Relaxed structures from a DFT study of an adlayer of Al(CH3) on Cu(111)

They can include metastable forms and reference structures, such as a clean host or a free molecule. Learned potentials proposed many of the starting structures, and made any amorphous part.

A slab (AlCCu64H3), relaxed in rev-vdW-DF2 with the first 32 atoms held:
69
Lattice="10.2041 0 0 -5.102 8.837 0 0 0 25" pbc="T T F"
Cu 1.276 0.736 6
Cu 3.826 0.736 6
Cu 6.378 0.736 6
Cu 8.929 0.736 6
Cu 0 2.946 6
Cu 2.551 2.946 6
Cu 5.102 2.946 6
Cu 7.653 2.946 6
Cu -1.276 5.155 6
Cu 1.275 5.155 6
Cu 3.826 5.155 6
Cu 6.378 5.155 6
Cu -2.551 7.364 6
Cu 0 7.364 6
Cu 2.551 7.364 6
Cu 5.102 7.364 6
Cu 0 0 8.083
Cu 2.551 0 8.083
Cu 5.102 0 8.083
Cu 7.653 0 8.083
Cu -1.276 2.209 8.083
Cu 1.275 2.209 8.083
Cu 3.826 2.209 8.083
Cu 6.378 2.209 8.083
Cu -2.551 4.418 8.083
Cu 0 4.418 8.083
Cu 2.551 4.418 8.083
Cu 5.102 4.418 8.083
Cu -3.827 6.628 8.083
Cu -1.276 6.628 8.083
Cu 1.276 6.628 8.083
Cu 3.826 6.628 8.083
Cu 2.522 1.49 10.149
Cu 5.071 1.491 10.134
Cu 7.619 1.495 10.148
Cu -0.036 5.909 10.148
Cu -1.307 8.118 10.134
Cu 1.243 8.12 10.131
Cu -0.033 1.492 10.156
Cu -1.31 3.702 10.151
Cu 1.243 3.701 10.156
Cu 3.797 3.698 10.162
Cu 6.343 3.7 10.162
Cu -2.584 5.912 10.162
Cu 2.516 5.915 10.165
Cu 5.07 5.91 10.159
Cu -3.855 8.118 10.162
Cu 3.789 8.119 10.165
Cu 1.235 0.761 12.221
Cu 3.771 0.768 12.214
Cu 6.362 0.775 12.202
Cu 8.893 0.762 12.222
Cu -0.04 2.969 12.222
Cu 2.509 2.969 12.221
Cu 5.064 2.958 12.245
Cu 7.619 2.974 12.227
Cu -1.317 5.171 12.227
Cu 1.236 5.173 12.223
Cu 3.789 5.178 12.221
Cu 6.338 5.178 12.228
Cu -2.581 7.391 12.245
Cu -0.041 7.359 12.203
Cu 5.063 7.385 12.221
Cu 2.499 7.394 12.252
Al 5.092 0.007 14.116
C 5.094 0.011 16.068
H 4.887 1.02 16.455
H -0.776 8.163 16.459
H 0.971 8.525 16.454

A slab (AlCCu64H3), relaxed in rev-vdW-DF2 with the first 32 atoms held:
69
Lattice="10.2041 0 0 -5.102 8.837 0 0 0 25" pbc="T T F"
Cu 1.276 0.736 6
Cu 3.826 0.736 6
Cu 6.378 0.736 6
Cu 8.929 0.736 6
Cu 0 2.946 6
Cu 2.551 2.946 6
Cu 5.102 2.946 6
Cu 7.653 2.946 6
Cu -1.276 5.155 6
Cu 1.275 5.155 6
Cu 3.826 5.155 6
Cu 6.378 5.155 6
Cu -2.551 7.364 6
Cu 0 7.364 6
Cu 2.551 7.364 6
Cu 5.102 7.364 6
Cu 0 0 8.083
Cu 2.551 0 8.083
Cu 5.102 0 8.083
Cu 7.653 0 8.083
Cu -1.276 2.209 8.083
Cu 1.275 2.209 8.083
Cu 3.826 2.209 8.083
Cu 6.378 2.209 8.083
Cu -2.551 4.418 8.083
Cu 0 4.418 8.083
Cu 2.551 4.418 8.083
Cu 5.102 4.418 8.083
Cu -3.827 6.628 8.083
Cu -1.276 6.628 8.083
Cu 1.276 6.628 8.083
Cu 3.826 6.628 8.083
Cu 2.522 1.494 10.149
Cu 5.071 1.491 10.109
Cu 3.794 3.697 10.149
Cu -0.033 1.493 10.158
Cu 7.617 1.496 10.152
Cu -1.312 3.702 10.161
Cu 1.248 3.698 10.164
Cu 6.347 3.701 10.151
Cu -2.583 5.91 10.155
Cu -0.035 5.913 10.161
Cu 2.517 5.91 10.158
Cu 5.071 5.909 10.158
Cu -3.857 8.119 10.158
Cu -1.307 8.118 10.151
Cu 1.237 8.12 10.152
Cu 3.792 8.12 10.157
Cu 3.764 0.742 12.204
Cu 6.355 0.75 12.213
Cu 1.233 0.758 12.221
Cu 8.892 0.759 12.222
Cu -0.039 2.97 12.221
Cu 5.066 2.997 12.203
Cu 7.606 2.966 12.245
Cu -1.316 5.178 12.227
Cu 1.235 5.177 12.221
Cu 3.786 5.181 12.221
Cu 6.341 5.184 12.226
Cu -2.594 7.381 12.227
Cu -0.041 7.395 12.245
Cu 2.513 7.385 12.222
Cu 5.063 7.386 12.224
Cu 2.524 2.961 12.252
Al 5.034 1.512 14.115
C 5.038 1.511 16.067
H 5.242 0.501 16.455
H 4.063 1.839 16.457
H 5.812 2.191 16.454

A slab (AlCCu64H3), relaxed in rev-vdW-DF2 with the first 32 atoms held:
69
Lattice="10.2041 0 0 -5.102 8.837 0 0 0 25" pbc="T T F"
Cu 1.276 0.736 6
Cu 3.826 0.736 6
Cu 6.378 0.736 6
Cu 8.929 0.736 6
Cu 0 2.946 6
Cu 2.551 2.946 6
Cu 5.102 2.946 6
Cu 7.653 2.946 6
Cu -1.276 5.155 6
Cu 1.275 5.155 6
Cu 3.826 5.155 6
Cu 6.378 5.155 6
Cu -2.551 7.364 6
Cu 0 7.364 6
Cu 2.551 7.364 6
Cu 5.102 7.364 6
Cu 0 0 8.083
Cu 2.551 0 8.083
Cu 5.102 0 8.083
Cu 7.653 0 8.083
Cu -1.276 2.209 8.083
Cu 1.275 2.209 8.083
Cu 3.826 2.209 8.083
Cu 6.378 2.209 8.083
Cu -2.551 4.418 8.083
Cu 0 4.418 8.083
Cu 2.551 4.418 8.083
Cu 5.102 4.418 8.083
Cu -3.827 6.628 8.083
Cu -1.276 6.628 8.083
Cu 1.276 6.628 8.083
Cu 3.826 6.628 8.083
Cu -0.032 1.49 10.133
Cu 2.518 1.492 10.131
Cu -1.305 3.699 10.149
Cu 1.244 3.701 10.134
Cu 3.793 3.704 10.148
Cu -3.863 8.118 10.148
Cu 5.064 1.491 10.165
Cu 7.625 1.49 10.162
Cu 6.344 3.701 10.156
Cu -2.584 5.91 10.156
Cu -0.03 5.907 10.162
Cu 2.516 5.909 10.162
Cu 5.067 5.911 10.151
Cu -1.311 8.124 10.165
Cu 1.243 8.119 10.159
Cu 3.794 8.121 10.162
Cu 1.234 0.731 12.201
Cu 6.339 0.757 12.221
Cu 8.899 0.763 12.245
Cu -0.056 2.978 12.213
Cu 2.534 2.983 12.203
Cu 5.066 2.971 12.223
Cu 7.612 2.97 12.221
Cu -1.318 5.178 12.221
Cu 1.237 5.167 12.245
Cu 3.792 5.183 12.227
Cu 6.337 5.178 12.222
Cu -2.591 7.382 12.222
Cu -0.038 7.387 12.221
Cu 2.511 7.387 12.228
Cu 5.06 7.38 12.226
Cu 3.774 0.766 12.252
Al 1.261 2.214 14.114
C 1.254 2.214 16.067
H 2.031 1.539 16.457
H 0.279 1.877 16.451
H 1.448 3.225 16.456

A slab (Al3C3Cu64H9), relaxed in rev-vdW-DF2 with the first 32 atoms held:
79
Lattice="10.2041 0 0 -5.102 8.837 0 0 0 25" pbc="T T F"
Cu 1.276 0.736 6
Cu 3.826 0.736 6
Cu 6.378 0.736 6
Cu 8.929 0.736 6
Cu 0 2.946 6
Cu 2.551 2.946 6
Cu 5.102 2.946 6
Cu 7.653 2.946 6
Cu -1.276 5.155 6
Cu 1.275 5.155 6
Cu 3.826 5.155 6
Cu 6.378 5.155 6
Cu -2.551 7.364 6
Cu 0 7.364 6
Cu 2.551 7.364 6
Cu 5.102 7.364 6
Cu 0 0 8.083
Cu 2.551 0 8.083
Cu 5.102 0 8.083
Cu 7.653 0 8.083
Cu -1.276 2.209 8.083
Cu 1.275 2.209 8.083
Cu 3.826 2.209 8.083
Cu 6.378 2.209 8.083
Cu -2.551 4.418 8.083
Cu 0 4.418 8.083
Cu 2.551 4.418 8.083
Cu 5.102 4.418 8.083
Cu -3.827 6.628 8.083
Cu -1.276 6.628 8.083
Cu 1.276 6.628 8.083
Cu 3.826 6.628 8.083
Cu 1.231 3.695 10.133
Cu 3.792 3.715 10.149
Cu 6.339 3.704 10.14
Cu 2.522 5.908 10.137
Cu 5.056 5.905 10.149
Cu 3.794 8.133 10.133
Cu -0.041 1.496 10.2
Cu 2.504 1.486 10.153
Cu 5.072 1.495 10.172
Cu 7.631 1.479 10.162
Cu -1.292 3.698 10.162
Cu -2.585 5.906 10.172
Cu -0.042 5.91 10.157
Cu -3.862 8.135 10.153
Cu -1.316 8.124 10.164
Cu 1.238 8.127 10.157
Cu 3.781 0.759 12.241
Cu 2.55 2.952 12.173
Cu 5.049 2.984 12.241
Cu 7.556 3.002 12.183
Cu 1.22 5.232 12.181
Cu 6.318 5.182 12.241
Cu -2.594 7.392 12.241
Cu -0.067 7.403 12.231
Cu 2.457 7.373 12.18
Cu 5.096 7.362 12.173
Cu 8.864 0.732 12.301
Cu 1.228 0.764 12.299
Cu 6.328 0.768 12.282
Cu -0.029 3.004 12.301
Cu -1.327 5.182 12.282
Cu 3.753 5.197 12.305
Al 1.421 3.801 14.111
Al 3.795 7.915 14.111
Al 8.769 2.301 14.151
C 1.701 3.953 16.046
C 3.797 7.596 16.046
C 8.48 2.469 16.09
H 2.715 4.329 16.252
H 4.006 6.535 16.252
H 7.533 1.982 16.373
H -1.791 3.532 16.37
H 1.593 2.976 16.541
H 0.978 4.649 16.5
H 2.821 7.847 16.49
H 4.568 8.198 16.549
H -0.915 2.011 16.677

A slab (Al3C3Cu64H9), relaxed in rev-vdW-DF2 with the first 32 atoms held:
79
Lattice="10.2041 0 0 -5.102 8.837 0 0 0 25" pbc="T T F"
Cu 1.276 0.736 6
Cu 3.826 0.736 6
Cu 6.378 0.736 6
Cu 8.929 0.736 6
Cu 0 2.946 6
Cu 2.551 2.946 6
Cu 5.102 2.946 6
Cu 7.653 2.946 6
Cu -1.276 5.155 6
Cu 1.275 5.155 6
Cu 3.826 5.155 6
Cu 6.378 5.155 6
Cu -2.551 7.364 6
Cu 0 7.364 6
Cu 2.551 7.364 6
Cu 5.102 7.364 6
Cu 0 0 8.083
Cu 2.551 0 8.083
Cu 5.102 0 8.083
Cu 7.653 0 8.083
Cu -1.276 2.209 8.083
Cu 1.275 2.209 8.083
Cu 3.826 2.209 8.083
Cu 6.378 2.209 8.083
Cu -2.551 4.418 8.083
Cu 0 4.418 8.083
Cu 2.551 4.418 8.083
Cu 5.102 4.418 8.083
Cu -3.827 6.628 8.083
Cu -1.276 6.628 8.083
Cu 1.276 6.628 8.083
Cu 3.826 6.628 8.083
Cu 5.074 1.501 10.13
Cu -1.316 3.704 10.14
Cu 1.253 3.706 10.138
Cu -2.592 5.9 10.139
Cu 2.516 5.899 10.136
Cu -1.304 8.121 10.139
Cu 1.231 8.121 10.139
Cu -0.032 1.477 10.163
Cu 2.502 1.489 10.152
Cu 7.635 1.489 10.158
Cu 3.786 3.695 10.173
Cu 6.351 3.693 10.169
Cu -0.036 5.925 10.187
Cu 5.067 5.921 10.175
Cu -3.869 8.132 10.163
Cu 3.798 8.128 10.158
Cu -0.04 3.042 12.15
Cu 3.813 0.805 12.187
Cu 6.298 0.786 12.215
Cu 5.058 2.988 12.234
Cu -1.329 5.187 12.24
Cu 1.222 5.186 12.231
Cu 3.773 5.171 12.229
Cu 6.325 5.169 12.236
Cu -2.605 7.331 12.173
Cu 2.478 7.324 12.157
Cu 8.855 0.75 12.3
Cu 1.251 0.755 12.326
Cu 2.49 2.976 12.268
Cu 7.623 2.973 12.287
Cu -0.063 7.421 12.341
Cu 5.042 7.387 12.293
Al -0.111 1.746 14.134
Al -2.358 8.688 14.112
Al 2.392 8.663 14.116
C -0.054 2.046 16.075
C 2.167 8.477 16.056
C -2.174 8.58 16.061
H 0.813 2.674 16.333
H 1.413 7.705 16.276
H -1.276 7.998 16.321
H -0.964 2.573 16.402
H 6.937 0.586 16.511
H 3.025 0.744 16.509
H -3.044 8.082 16.515
H 3.11 8.178 16.54
H 0.02 1.107 16.643

A slab (Al3C3Cu64H9), relaxed in rev-vdW-DF2 with the first 32 atoms held:
79
Lattice="10.2041 0 0 -5.102 8.837 0 0 0 25" pbc="T T F"
Cu 1.276 0.736 6
Cu 3.826 0.736 6
Cu 6.378 0.736 6
Cu 8.929 0.736 6
Cu 0 2.946 6
Cu 2.551 2.946 6
Cu 5.102 2.946 6
Cu 7.653 2.946 6
Cu -1.276 5.155 6
Cu 1.275 5.155 6
Cu 3.826 5.155 6
Cu 6.378 5.155 6
Cu -2.551 7.364 6
Cu 0 7.364 6
Cu 2.551 7.364 6
Cu 5.102 7.364 6
Cu 0 0 8.083
Cu 2.551 0 8.083
Cu 5.102 0 8.083
Cu 7.653 0 8.083
Cu -1.276 2.209 8.083
Cu 1.275 2.209 8.083
Cu 3.826 2.209 8.083
Cu 6.378 2.209 8.083
Cu -2.551 4.418 8.083
Cu 0 4.418 8.083
Cu 2.551 4.418 8.083
Cu 5.102 4.418 8.083
Cu -3.827 6.628 8.083
Cu -1.276 6.628 8.083
Cu 1.276 6.628 8.083
Cu 3.826 6.628 8.083
Cu 1.23 3.698 10.13
Cu 3.789 3.706 10.134
Cu 6.353 3.697 10.133
Cu -0.043 5.91 10.148
Cu 2.536 5.907 10.149
Cu 5.057 5.906 10.149
Cu 3.791 8.109 10.132
Cu -0.033 1.506 10.153
Cu 2.506 1.489 10.165
Cu 5.07 1.48 10.152
Cu 7.61 1.509 10.151
Cu -1.314 3.695 10.199
Cu -2.572 5.911 10.153
Cu -3.868 8.127 10.172
Cu -1.313 8.119 10.162
Cu 1.247 8.123 10.177
Cu 8.86 0.697 12.147
Cu 3.766 0.748 12.236
Cu 5.004 2.929 12.185
Cu 2.518 2.958 12.22
Cu 1.238 5.248 12.157
Cu 6.336 5.246 12.171
Cu -2.601 7.408 12.238
Cu -0.055 7.402 12.231
Cu 2.507 7.381 12.228
Cu 5.043 7.384 12.238
Cu 1.202 0.767 12.287
Cu 6.331 0.76 12.274
Cu -0.038 2.982 12.303
Cu 7.556 2.987 12.336
Cu -1.319 5.194 12.292
Cu 3.788 5.154 12.332
Al 8.919 1.988 14.135
Al 1.304 3.918 14.119
Al 6.027 3.91 14.111
C 8.863 1.704 16.079
C 5.848 4.005 16.061
C 1.539 4.119 16.057
H 8.034 1.025 16.336
H 4.917 4.527 16.329
H 2.247 4.936 16.267
H -0.403 1.241 16.423
H 5.819 3 16.509
H 1.935 3.195 16.506
H 6.689 4.558 16.509
H -1.482 2.643 16.634
H 0.586 4.358 16.553

A slab (Al3C3Cu64H9), relaxed in rev-vdW-DF2 with the first 32 atoms held:
79
Lattice="10.2041 0 0 -5.102 8.837 0 0 0 25" pbc="T T F"
Cu 1.276 0.736 6
Cu 3.826 0.736 6
Cu 6.378 0.736 6
Cu 8.929 0.736 6
Cu 0 2.946 6
Cu 2.551 2.946 6
Cu 5.102 2.946 6
Cu 7.653 2.946 6
Cu -1.276 5.155 6
Cu 1.275 5.155 6
Cu 3.826 5.155 6
Cu 6.378 5.155 6
Cu -2.551 7.364 6
Cu 0 7.364 6
Cu 2.551 7.364 6
Cu 5.102 7.364 6
Cu 0 0 8.083
Cu 2.551 0 8.083
Cu 5.102 0 8.083
Cu 7.653 0 8.083
Cu -1.276 2.209 8.083
Cu 1.275 2.209 8.083
Cu 3.826 2.209 8.083
Cu 6.378 2.209 8.083
Cu -2.551 4.418 8.083
Cu 0 4.418 8.083
Cu 2.551 4.418 8.083
Cu 5.102 4.418 8.083
Cu -3.827 6.628 8.083
Cu -1.276 6.628 8.083
Cu 1.276 6.628 8.083
Cu 3.826 6.628 8.083
Cu 5.055 1.5 10.148
Cu -1.324 3.703 10.135
Cu 1.253 3.704 10.129
Cu -2.591 5.901 10.138
Cu 2.521 5.899 10.136
Cu -3.87 8.132 10.145
Cu -1.294 8.13 10.146
Cu 1.243 8.126 10.128
Cu -0.04 1.472 10.165
Cu 2.495 1.482 10.185
Cu 7.629 1.495 10.16
Cu 3.783 3.693 10.171
Cu 6.346 3.701 10.191
Cu -0.034 5.919 10.177
Cu 5.068 5.909 10.159
Cu 3.796 8.133 10.156
Cu -0.039 3.05 12.124
Cu -2.537 7.37 12.146
Cu 6.276 0.797 12.196
Cu 5.046 2.984 12.24
Cu -1.322 5.191 12.243
Cu 1.23 5.18 12.223
Cu 3.774 5.158 12.229
Cu 2.483 7.322 12.16
Cu 5.003 7.362 12.24
Cu 8.827 0.745 12.326
Cu 3.761 0.765 12.27
Cu 2.484 2.972 12.254
Cu 7.622 2.98 12.298
Cu 6.333 5.211 12.284
Cu -0.017 7.406 12.287
Cu 1.214 0.764 12.354
Al -0.18 1.869 14.139
Al -3.72 7.832 14.122
Al 2.265 8.665 14.115
C -0.197 2.219 16.072
C -3.654 7.611 16.07
C 2.091 8.461 16.058
H -1.016 2.915 16.314
H -3.1 6.691 16.317
H 1.152 7.936 16.292
H 0.751 2.692 16.375
H 5.541 7.524 16.501
H 2.922 7.866 16.468
H 7.181 0.598 16.57
H -3.146 8.46 16.553
H -0.333 1.306 16.67

A slab (Al4C4Cu64H12), relaxed in rev-vdW-DF2 with the first 32 atoms held:
84
Lattice="10.2041 0 0 -5.102 8.837 0 0 0 25" pbc="T T F"
Cu 1.276 0.736 6
Cu 3.826 0.736 6
Cu 6.378 0.736 6
Cu 8.929 0.736 6
Cu 0 2.946 6
Cu 2.551 2.946 6
Cu 5.102 2.946 6
Cu 7.653 2.946 6
Cu -1.276 5.155 6
Cu 1.275 5.155 6
Cu 3.826 5.155 6
Cu 6.378 5.155 6
Cu -2.551 7.364 6
Cu 0 7.364 6
Cu 2.551 7.364 6
Cu 5.102 7.364 6
Cu 0 0 8.083
Cu 2.551 0 8.083
Cu 5.102 0 8.083
Cu 7.653 0 8.083
Cu -1.276 2.209 8.083
Cu 1.275 2.209 8.083
Cu 3.826 2.209 8.083
Cu 6.378 2.209 8.083
Cu -2.551 4.418 8.083
Cu 0 4.418 8.083
Cu 2.551 4.418 8.083
Cu 5.102 4.418 8.083
Cu -3.827 6.628 8.083
Cu -1.276 6.628 8.083
Cu 1.276 6.628 8.083
Cu 3.826 6.628 8.083
Cu 5.082 1.478 10.147
Cu 1.253 3.709 10.129
Cu 3.791 3.714 10.144
Cu 6.353 3.705 10.149
Cu 2.531 5.896 10.148
Cu -1.298 8.128 10.129
Cu 1.241 8.132 10.144
Cu 3.802 8.124 10.149
Cu -0.038 1.48 10.158
Cu 2.506 1.484 10.182
Cu 7.625 1.497 10.175
Cu -1.327 3.703 10.155
Cu -2.59 5.898 10.158
Cu -0.045 5.902 10.182
Cu 5.074 5.916 10.175
Cu -3.877 8.122 10.155
Cu 0.005 3.026 12.148
Cu -2.545 7.445 12.148
Cu 3.776 0.769 12.233
Cu 4.989 2.935 12.152
Cu 2.497 2.983 12.233
Cu 1.225 5.187 12.233
Cu -0.054 7.402 12.233
Cu 2.439 7.354 12.152
Cu 1.221 0.776 12.318
Cu 6.322 0.761 12.312
Cu 8.873 0.785 12.29
Cu 7.586 2.99 12.306
Cu -1.33 5.194 12.318
Cu 3.771 5.18 12.313
Cu 6.322 5.203 12.289
Cu 5.036 7.409 12.307
Al -1.113 2.358 14.141
Al 6.077 3.651 14.143
Al -3.662 6.774 14.14
Al 3.527 8.07 14.143
C -0.807 2.575 16.073
C 5.759 3.44 16.073
C -3.355 6.99 16.073
C 3.21 7.859 16.074
H 5.693 2.371 16.33
H -0.732 3.644 16.328
H 4.803 3.913 16.35
H 3.143 6.79 16.331
H -3.277 8.059 16.328
H 0.143 2.093 16.356
H -2.406 6.506 16.355
H 2.254 8.332 16.35
H 8.592 2.131 16.676
H 6.557 3.893 16.681
H 6.043 6.547 16.676
H 4.007 8.313 16.681

A slab (Al4C4Cu64H12), relaxed in rev-vdW-DF2 with the first 32 atoms held:
84
Lattice="10.2041 0 0 -5.102 8.837 0 0 0 25" pbc="T T F"
Cu 1.276 0.736 6
Cu 3.826 0.736 6
Cu 6.378 0.736 6
Cu 8.929 0.736 6
Cu 0 2.946 6
Cu 2.551 2.946 6
Cu 5.102 2.946 6
Cu 7.653 2.946 6
Cu -1.276 5.155 6
Cu 1.275 5.155 6
Cu 3.826 5.155 6
Cu 6.378 5.155 6
Cu -2.551 7.364 6
Cu 0 7.364 6
Cu 2.551 7.364 6
Cu 5.102 7.364 6
Cu 0 0 8.083
Cu 2.551 0 8.083
Cu 5.102 0 8.083
Cu 7.653 0 8.083
Cu -1.276 2.209 8.083
Cu 1.275 2.209 8.083
Cu 3.826 2.209 8.083
Cu 6.378 2.209 8.083
Cu -2.551 4.418 8.083
Cu 0 4.418 8.083
Cu 2.551 4.418 8.083
Cu 5.102 4.418 8.083
Cu -3.827 6.628 8.083
Cu -1.276 6.628 8.083
Cu 1.276 6.628 8.083
Cu 3.826 6.628 8.083
Cu 2.521 1.501 10.138
Cu 5.066 1.496 10.144
Cu -0.04 5.905 10.128
Cu 5.063 5.907 10.123
Cu -3.859 8.11 10.145
Cu 1.252 8.11 10.137
Cu -0.05 1.497 10.165
Cu 7.638 1.499 10.165
Cu -1.309 3.707 10.206
Cu 1.229 3.688 10.159
Cu 3.802 3.702 10.171
Cu 6.359 3.687 10.154
Cu -2.568 5.914 10.178
Cu 2.524 5.927 10.155
Cu -1.327 8.116 10.168
Cu 3.78 8.129 10.163
Cu 6.273 0.742 12.158
Cu 1.275 0.798 12.178
Cu 3.766 0.779 12.24
Cu 2.512 2.976 12.239
Cu 1.27 5.161 12.165
Cu 3.767 5.176 12.243
Cu 6.275 5.2 12.187
Cu 5.033 7.339 12.197
Cu -0.064 7.447 12.187
Cu 8.897 0.738 12.303
Cu -0.047 2.977 12.329
Cu 5.052 2.967 12.29
Cu 7.578 2.979 12.298
Cu -1.292 5.231 12.296
Cu 2.464 7.394 12.334
Cu -2.636 7.405 12.366
Al 7.442 1.392 14.143
Al 0.168 6.021 14.111
Al -4.936 8.777 14.112
Al 7.538 4.556 14.157
C 0.483 6.158 16.045
C 7.154 1.159 16.076
C 7.215 4.815 16.084
C -4.691 8.675 16.058
H 1.553 6.337 16.235
H 7.091 0.089 16.327
H 6.179 4.53 16.328
H -3.693 8.268 16.286
H 6.206 1.635 16.375
H -2.851 5.871 16.362
H 0.34 0.835 16.52
H -0.088 6.993 16.482
H 4.76 8.025 16.527
H 0.194 5.235 16.57
H 7.962 1.603 16.677
H -2.314 4.208 16.706

A slab (Al4C4Cu64H12), relaxed in rev-vdW-DF2 with the first 32 atoms held:
84
Lattice="10.2041 0 0 -5.102 8.837 0 0 0 25" pbc="T T F"
Cu 1.276 0.736 6
Cu 3.826 0.736 6
Cu 6.378 0.736 6
Cu 8.929 0.736 6
Cu 0 2.946 6
Cu 2.551 2.946 6
Cu 5.102 2.946 6
Cu 7.653 2.946 6
Cu -1.276 5.155 6
Cu 1.275 5.155 6
Cu 3.826 5.155 6
Cu 6.378 5.155 6
Cu -2.551 7.364 6
Cu 0 7.364 6
Cu 2.551 7.364 6
Cu 5.102 7.364 6
Cu 0 0 8.083
Cu 2.551 0 8.083
Cu 5.102 0 8.083
Cu 7.653 0 8.083
Cu -1.276 2.209 8.083
Cu 1.275 2.209 8.083
Cu 3.826 2.209 8.083
Cu 6.378 2.209 8.083
Cu -2.551 4.418 8.083
Cu 0 4.418 8.083
Cu 2.551 4.418 8.083
Cu 5.102 4.418 8.083
Cu -3.827 6.628 8.083
Cu -1.276 6.628 8.083
Cu 1.276 6.628 8.083
Cu 3.826 6.628 8.083
Cu -0.036 1.505 10.121
Cu -2.573 5.91 10.118
Cu 2.511 5.898 10.121
Cu 2.534 1.49 10.159
Cu 5.068 1.492 10.211
Cu 7.606 1.491 10.158
Cu -1.322 3.698 10.175
Cu 1.258 3.69 10.179
Cu 3.803 3.689 10.164
Cu 6.338 3.687 10.153
Cu -0.033 5.924 10.176
Cu 5.069 5.923 10.151
Cu -3.868 8.11 10.152
Cu -1.3 8.132 10.158
Cu 1.237 8.132 10.152
Cu 3.81 8.113 10.153
Cu 1.169 0.793 12.172
Cu 8.916 0.795 12.199
Cu -0.055 2.991 12.238
Cu -1.318 5.183 12.229
Cu 1.212 5.175 12.239
Cu 3.736 5.212 12.198
Cu 6.374 5.222 12.154
Cu -2.609 7.345 12.179
Cu 2.496 7.334 12.173
Cu 3.72 0.74 12.301
Cu 6.367 0.741 12.313
Cu 2.499 2.972 12.305
Cu 5.047 3.034 12.301
Cu 7.594 2.983 12.297
Cu -0.056 7.396 12.297
Cu 5.05 7.395 12.44
Al 5.127 4.713 14.113
Al -2.844 8.743 14.113
Al 2.728 8.685 14.121
Al 5.007 1.526 14.186
C 5.197 5.034 16.05
C -3.16 8.651 16.05
C 2.968 8.464 16.058
C 5.066 1.489 16.162
H -4.208 8.381 16.249
H 5.502 6.071 16.253
H 3.717 7.682 16.253
H 4.93 0.466 16.544
H 8.415 0.56 16.53
H 2.138 0.784 16.531
H 6.03 1.866 16.538
H 5.924 4.367 16.536
H 4.214 4.865 16.518
H -2.515 7.896 16.526
H 2.029 8.162 16.545
H 4.268 2.118 16.585

A slab (Al6C6Cu64H18), relaxed in rev-vdW-DF2 with the first 32 atoms held:
94
Lattice="10.2041 0 0 -5.102 8.837 0 0 0 25" pbc="T T F"
Cu 1.276 0.736 6
Cu 3.826 0.736 6
Cu 6.378 0.736 6
Cu 8.929 0.736 6
Cu 0 2.946 6
Cu 2.551 2.946 6
Cu 5.102 2.946 6
Cu 7.653 2.946 6
Cu -1.276 5.155 6
Cu 1.275 5.155 6
Cu 3.826 5.155 6
Cu 6.378 5.155 6
Cu -2.551 7.364 6
Cu 0 7.364 6
Cu 2.551 7.364 6
Cu 5.102 7.364 6
Cu 0 0 8.083
Cu 2.551 0 8.083
Cu 5.102 0 8.083
Cu 7.653 0 8.083
Cu -1.276 2.209 8.083
Cu 1.275 2.209 8.083
Cu 3.826 2.209 8.083
Cu 6.378 2.209 8.083
Cu -2.551 4.418 8.083
Cu 0 4.418 8.083
Cu 2.551 4.418 8.083
Cu 5.102 4.418 8.083
Cu -3.827 6.628 8.083
Cu -1.276 6.628 8.083
Cu 1.276 6.628 8.083
Cu 3.826 6.628 8.083
Cu 6.354 3.697 10.09
Cu -0.034 5.892 10.132
Cu 2.546 5.897 10.141
Cu -1.321 8.117 10.142
Cu 1.251 8.13 10.133
Cu -0.014 1.485 10.213
Cu 2.525 1.482 10.21
Cu 5.081 1.469 10.171
Cu 7.625 1.476 10.168
Cu -1.284 3.701 10.174
Cu 1.26 3.677 10.152
Cu 3.798 3.706 10.155
Cu -2.559 5.905 10.166
Cu 5.066 5.914 10.163
Cu -3.856 8.119 10.21
Cu 3.813 8.13 10.151
Cu 5.101 2.998 12.16
Cu 7.559 3.008 12.178
Cu 6.322 5.132 12.161
Cu 1.227 5.236 12.167
Cu -0.014 7.364 12.167
Cu 2.45 7.375 12.168
Cu 3.796 0.727 12.284
Cu 8.849 0.799 12.286
Cu -0.032 3.016 12.286
Cu 2.546 2.985 12.279
Cu -2.618 7.36 12.285
Cu 5.002 7.389 12.28
Cu 1.223 0.767 12.427
Cu 6.322 0.763 12.424
Cu -1.325 5.188 12.42
Cu 3.773 5.187 12.4
Al 3.982 2.251 14.145
Al 6.268 6.483 14.145
Al 8.794 2.369 14.158
Al 1.293 3.887 14.15
Al -1.232 7.992 14.157
Al 3.577 8.112 14.152
C 4.364 2.393 16.076
C 8.44 2.669 16.076
C 1.382 4.282 16.081
C 6.18 6.084 16.076
C -0.877 7.694 16.075
C 3.199 7.972 16.083
H 7.394 2.427 16.319
H 4.675 3.417 16.333
H -1.588 3.724 16.337
H 0.649 5.06 16.348
H 6.915 5.309 16.341
H 5.18 5.712 16.345
H -1.057 6.641 16.339
H 2.892 6.947 16.343
H 0.171 7.932 16.316
H 5.179 1.708 16.354
H 2.384 4.651 16.351
H 2.38 8.654 16.361
H -1.115 2.051 16.715
H 3.487 2.14 16.692
H 1.173 3.394 16.696
H -3.818 6.973 16.693
H 4.075 8.231 16.697
H -1.522 8.316 16.714
